Computed properties of AgAu7Sn8Sb8 (P1)

This crystal was derived from AuSnSb (Pbca; itself a constructed crystal) by replacing 12.5% of the Au by Ag in an ordered pattern.

How was it computed?
We optimised the atoms and lattice with plane-wave PBEsol in VASP. For comparison we relaxed it with the machine-learned potential PET-MAD-S 1.6.

Computing times, on virtual CPUs of a shared Intel Xeon server
Method | k-points | One run
PBEsol (VASP) | 5×5×2 | 3.4 min on 12 CPUs
r2SCAN (VASP) | 5×5×2 | 3.5 min on 16 CPUs
PET-MAD-S 1.6 | n/a | under 1 s on 1 CPU
One run is the wall time to compute the 24-atom cell from scratch, at fixed geometry with those k-points, plus any analysis of its bands, orbitals and charges, which differs between methods.

In a related crystal, the density of states within 0.4 eV of E_F still moved on a denser k-mesh. The density of states is a broadened average over interpolated bands, and can be 20% or more from the value at the Fermi level itself.

Where are the atoms?
The crystal is triclinic (P1). Its primitive cell in POSCAR format:
AgAu7Sn8Sb8
1.0
6.6784 0.0061 0.0022
0.0062 6.7558 -0.0019
0.0042 -0.0037 13.1656
Sn Sb Ag Au
8 8 1 7
Direct
0.1422 0.1818 0.9327
0.8589 0.8188 0.0688
0.362 0.8139 0.4317
0.6395 0.1835 0.5675
0.6385 0.318 0.0663
0.3622 0.6836 0.9322
0.8631 0.6849 0.5692
0.1351 0.3119 0.4307
0.1229 0.5619 0.1828
0.8799 0.4414 0.8192
0.3775 0.4434 0.6803
0.6233 0.5548 0.3177
0.6227 0.9422 0.8184
0.3766 0.0597 0.181
0.8734 0.0522 0.3177
0.1239 0.9437 0.6825
0.0038 0.1872 0.1307
0.9963 0.8169 0.8711
0.4968 0.8184 0.6291
0.5025 0.1806 0.3709
0.5045 0.3187 0.8688
0.4951 0.6838 0.1295
0.9955 0.6806 0.3722
0.0039 0.3179 0.6291

What is known of its stability?
At 0 K, PET-MAD-S 1.6 finds no imaginary vibration at the zone centre.

What does the calculation predict?
Property | PBEsol | PET-MAD-S 1.6
Formation energy (eV/atom) | −0.135 | −0.070
Volume per atom (Å³) | 24.75 | 25.45
Bulk modulus (GPa) | n/a | 78
Density of states within 0.4 eV of E_F (states/eV per atom) | 0.32 | n/a

It has no band gap in PBEsol.